Relaxed structures: V3Si on Ga2AsP(001)

The contact is strained to fit the semiconductor's face, in one or more orientations, and the learned potential PET-MAD chose the terminations. DFT then relaxed each cell, with the semiconductor's middle held.

A periodic cell with two interfaces (As30Ga53P30Si18V73), relaxed in r2SCAN:
204
Lattice="0 7.8615 0 -11.7912 0 0 -3.706 -0.9199 38.6197" pbc="T T T"
As -11.791 1.965 1.39
As -7.861 1.965 1.39
As -3.93 1.965 1.39
As -11.791 5.896 1.39
As -7.861 5.896 1.39
As -3.93 5.896 1.39
Ga -9.826 1.965 2.83
Ga -5.896 1.965 2.83
Ga -1.965 1.965 2.83
Ga -9.826 5.896 2.83
Ga -5.896 5.896 2.83
Ga -1.965 5.896 2.83
P -9.826 0 4.172
P -5.896 0 4.172
P -1.965 0 4.172
P -9.826 3.931 4.172
P -5.896 3.931 4.172
P -1.965 3.931 4.172
Ga -11.791 0 5.513
Ga -7.861 0 5.513
Ga -3.93 0 5.513
Ga -11.791 3.931 5.513
Ga -7.861 3.931 5.513
Ga -3.93 3.931 5.513
As -11.824 5.896 6.911
As -7.843 5.899 6.939
As -3.936 5.898 6.94
As -11.77 1.955 6.962
As -7.848 1.977 6.954
As -3.93 1.958 6.996
Ga -9.854 5.93 8.303
Ga -1.929 1.875 8.424
Ga -9.795 1.981 8.413
Ga -5.923 2.02 8.45
Ga -5.876 5.92 8.401
Ga -1.98 5.869 8.373
P -9.844 -0.017 9.701
P -1.937 3.894 9.678
P -9.834 4.003 9.687
P -1.915 -0.111 9.819
P -5.915 0.025 9.757
P -5.89 4.003 9.841
Ga -7.934 4.656 10.989
Ga -7.897 7.286 10.994
Ga -3.938 0.178 11.127
Ga -11.785 3.876 11.116
Ga -3.835 3.895 11.161
Ga -11.7 7.205 11.156
As -9.462 0.122 13.083
As -1.702 1.536 13.057
As -5.581 2.644 13.078
As -9.535 4.057 13.103
As -1.694 5.34 13.091
As -5.552 6.676 13.09
V -7.926 5.921 13.457
V -11.132 6.157 13.524
V -3.965 0.691 13.623
V -11.856 3.306 13.627
V -7.129 0.85 13.712
V -3.314 3.526 13.663
V -11.493 0.789 14.544
V -7.527 3.377 14.598
V -3.616 6.025 14.647
V -1.644 7.35 14.636
V -9.497 2.076 14.672
V -5.576 4.701 14.659
V -5.081 2.019 15.444
V -2.134 2.19 15.435
V -12.932 4.646 15.402
V -10.004 4.798 15.396
V -8.985 7.237 15.373
V -6.083 7.401 15.412
Si -3.596 0.147 16.229
Si -7.557 1.415 16.241
Si -11.453 2.76 16.209
Si -3.63 4.05 16.237
Si -7.527 5.363 16.209
Si -11.483 6.677 16.181
V -12.947 0.764 17.017
V -10.003 0.793 17.016
V -9.02 3.387 17.025
V -6.067 3.416 17.037
V -5.096 6.013 17.041
V -2.133 6.043 17.019
V -5.583 0.784 17.829
V -13.422 3.408 17.813
V -9.506 6.025 17.788
V -3.608 2.097 17.907
V -11.459 4.722 17.884
V -7.54 7.314 17.893
V -10.99 2.083 18.71
V -8.005 2.105 18.732
V -7.068 4.705 18.735
V -4.071 4.726 18.732
V -3.146 7.327 18.72
V -11.93 7.357 18.709
Si -9.504 0.124 19.517
Si -13.433 1.442 19.515
Si -5.581 2.75 19.533
Si -9.5 4.062 19.525
Si -13.43 5.372 19.513
Si -5.57 6.677 19.534
V -7.071 0.766 20.328
V -4.091 0.796 20.327
V -11.934 3.421 20.321
V -3.146 3.393 20.324
V -11.001 6.01 20.317
V -8.011 6.039 20.343
V -11.468 0.789 21.126
V -3.607 6.02 21.144
V -9.487 2.087 21.231
V -7.535 3.402 21.164
V -13.439 7.334 21.21
V -5.577 4.719 21.259
V -6.057 -0.516 22.03
V -5.093 2.094 22.02
V -2.111 2.129 22.002
V -12.929 4.684 22.007
V -9.98 4.732 22.026
V -9.01 7.298 22.014
Si -3.631 0.129 22.799
Si -7.507 1.43 22.825
Si -11.471 2.757 22.82
Si -3.595 4.067 22.843
Si -11.454 6.671 22.805
Si -7.546 5.355 22.853
V -12.938 0.751 23.575
V -10 0.862 23.601
V -8.978 3.306 23.625
V -13.946 6.094 23.573
V -6.08 3.477 23.712
V -5.073 5.939 23.659
V -5.569 0.801 24.401
V -9.513 5.975 24.436
V -7.559 -0.53 24.53
V -3.584 2.096 24.459
V -13.422 3.406 24.482
V -11.483 4.701 24.505
V -3.157 -0.432 25.328
V -11.905 7.248 25.308
V -7.973 1.946 25.399
V -11.038 2.108 25.391
V -4.034 4.655 25.475
V -7.133 4.807 25.486
P -9.636 0.135 25.807
P -13.401 1.336 25.833
P -9.483 3.943 25.816
P -13.497 5.483 25.767
P -5.513 2.764 25.909
P -5.493 6.688 25.864
V -3.277 2.686 26.942
Ga -12.448 3.41 27.241
Ga -7.637 7.092 27.167
Ga -7.535 3.144 27.641
Ga -3.775 6.683 27.739
Ga -11.663 7.143 27.746
As -3.702 1.012 28.813
As -3.686 4.54 28.79
As -7.621 1.048 28.86
As -11.572 1.385 28.89
As -11.603 5.031 28.925
As -7.607 5.184 28.859
Ga -5.623 1.027 30.319
Ga -13.531 1.063 30.316
Ga -9.634 1.096 30.313
Ga -5.604 4.939 30.291
Ga -13.577 4.974 30.344
Ga -9.612 4.981 30.32
P -5.654 6.913 31.647
P -9.605 6.967 31.643
P -13.549 3.01 31.684
P -9.574 3.035 31.674
P -5.683 2.994 31.662
P -13.547 6.953 31.663
Ga -11.567 3.011 33.01
Ga -7.636 3.011 33.01
Ga -3.706 3.011 33.01
Ga -11.567 6.942 33.01
Ga -7.636 6.942 33.01
Ga -3.706 6.942 33.01
As -11.567 1.046 34.449
As -7.636 1.046 34.449
As -3.706 1.046 34.449
As -11.567 4.976 34.449
As -7.636 4.976 34.449
As -3.706 4.976 34.449
Ga -13.532 1.046 35.888
Ga -9.602 1.046 35.888
Ga -5.671 1.046 35.888
Ga -13.532 4.976 35.888
Ga -9.602 4.976 35.888
Ga -5.671 4.976 35.888
P -13.532 3.011 37.23
P -9.602 3.011 37.23
P -5.671 3.011 37.23
P -13.532 6.942 37.23
P -9.602 6.942 37.23
P -5.671 6.942 37.23
Ga -11.567 3.011 38.571
Ga -7.636 3.011 38.571
Ga -3.706 3.011 38.571
Ga -11.567 6.942 38.571
Ga -7.636 6.942 38.571
Ga -3.706 6.942 38.571
